Relaxed structures: Hf2ZrN

In Hf2ZrN, every Hf atom was replaced by V, Mo or Ru. Each began in the structure of Hf2ZrN, and the atoms and the lattice relaxed within its symmetry.

V2ZrN (Cmmm), relaxed in rMS-RPBEl (VASP):
{"group": "Cmmm", "cell": {"a": 4.593, "b": 8.047, "c": 2.915}, "sites": [["N", "2d", 0, 0, 0.5], ["V", "4i", 0, 0.171, 0], ["Zr", "2c", 0, 0.5, 0.5]]}

V2ZrN (Cmmm), relaxed in HSE06 (our DFT code):
{"group": "Cmmm", "cell": {"a": 4.566, "b": 7.96, "c": 2.888}, "sites": [["N", "2d", 0, 0, 0.5], ["V", "4i", 0, 0.1707, 0], ["Zr", "2c", 0, 0.5, 0.5]]}

V2ZrN (Cmmm), relaxed in HISS (our DFT code):
{"group": "Cmmm", "cell": {"a": 4.571, "b": 7.915, "c": 2.885}, "sites": [["N", "2d", 0, 0, 0.5], ["V", "4i", 0, 0.1705, 0], ["Zr", "2c", 0, 0.5, 0.5]]}

Mo2ZrN (Cmmm), relaxed in PBEsol (our DFT code):
{"group": "Cmmm", "cell": {"a": 4.524, "b": 8.279, "c": 3.072}, "sites": [["Mo", "4i", 0, 0.1701, 0], ["N", "2d", 0, 0, 0.5], ["Zr", "2c", 0, 0.5, 0.5]]}

Mo2ZrN (Cmmm), relaxed in rMS-RPBEl (VASP):
{"group": "Cmmm", "cell": {"a": 4.555, "b": 8.321, "c": 3.107}, "sites": [["Mo", "4i", 0, 0.1703, 0], ["N", "2d", 0, 0, 0.5], ["Zr", "2c", 0, 0.5, 0.5]]}

Mo2ZrN (Cmmm), relaxed in HSE06 (our DFT code):
{"group": "Cmmm", "cell": {"a": 4.499, "b": 8.27, "c": 3.118}, "sites": [["Mo", "4i", 0, 0.1697, 0], ["N", "2d", 0, 0, 0.5], ["Zr", "2c", 0, 0.5, 0.5]]}

Mo2ZrN (Cmmm), relaxed in HISS (our DFT code):
{"group": "Cmmm", "cell": {"a": 4.471, "b": 8.242, "c": 3.136}, "sites": [["Mo", "4i", 0, 0.1698, 0], ["N", "2d", 0, 0, 0.5], ["Zr", "2c", 0, 0.5, 0.5]]}

Ru2ZrN (Cmmm), relaxed in PBEsol (our DFT code):
{"group": "Cmmm", "cell": {"a": 4.443, "b": 7.8, "c": 3.158}, "sites": [["N", "2d", 0, 0, 0.5], ["Ru", "4i", 0, 0.1627, 0], ["Zr", "2c", 0, 0.5, 0.5]]}

Ru2ZrN (Cmmm), relaxed in rMS-RPBEl (VASP):
{"group": "Cmmm", "cell": {"a": 4.47, "b": 7.828, "c": 3.198}, "sites": [["N", "2d", 0, 0, 0.5], ["Ru", "4i", 0, 0.1631, 0], ["Zr", "2c", 0, 0.5, 0.5]]}

Ru2ZrN (Cmmm), relaxed in HSE06 (our DFT code):
{"group": "Cmmm", "cell": {"a": 4.428, "b": 7.824, "c": 3.172}, "sites": [["N", "2d", 0, 0, 0.5], ["Ru", "4i", 0, 0.1613, 0], ["Zr", "2c", 0, 0.5, 0.5]]}

Ru2ZrN (Cmmm), relaxed in HISS (our DFT code):
{"group": "Cmmm", "cell": {"a": 4.406, "b": 7.797, "c": 3.181}, "sites": [["N", "2d", 0, 0, 0.5], ["Ru", "4i", 0, 0.1609, 0], ["Zr", "2c", 0, 0.5, 0.5]]}

Mo2ZrN (Cmmm), held on the lattice of Hf2ZrN, relaxed in r2SCAN (our DFT code):
{"group": "Cmmm", "cell": {"a": 4.86, "b": 9.08, "c": 3.199}, "sites": [["Mo", "4i", 0, 0.1636, 0], ["N", "2d", 0, 0, 0.5], ["Zr", "2c", 0, 0.5, 0.5]]}

Mo2ZrN (Cmmm), held on the lattice of Hf2ZrN, relaxed in PBEsol (our DFT code):
{"group": "Cmmm", "cell": {"a": 4.784, "b": 9.042, "c": 3.179}, "sites": [["Mo", "4i", 0, 0.1609, 0], ["N", "2d", 0, 0, 0.5], ["Zr", "2c", 0, 0.5, 0.5]]}

Mo2ZrN (Cmmm), held on the lattice of Hf2ZrN, relaxed in rMS-RPBEl (VASP):
{"group": "Cmmm", "cell": {"a": 4.85, "b": 9.066, "c": 3.199}, "sites": [["Mo", "4i", 0, 0.1623, 0], ["N", "2d", 0, 0, 0.5], ["Zr", "2c", 0, 0.5, 0.5]]}

Mo2ZrN (Cmmm), held on the lattice of Hf2ZrN, relaxed in HSE06 (our DFT code):
{"group": "Cmmm", "cell": {"a": 4.855, "b": 9.117, "c": 3.202}, "sites": [["Mo", "4i", 0, 0.1609, 0], ["N", "2d", 0, 0, 0.5], ["Zr", "2c", 0, 0.5, 0.5]]}

Mo2ZrN (Cmmm), held on the lattice of Hf2ZrN, relaxed in HISS (our DFT code):
{"group": "Cmmm", "cell": {"a": 4.867, "b": 9.093, "c": 3.192}, "sites": [["Mo", "4i", 0, 0.1622, 0], ["N", "2d", 0, 0, 0.5], ["Zr", "2c", 0, 0.5, 0.5]]}
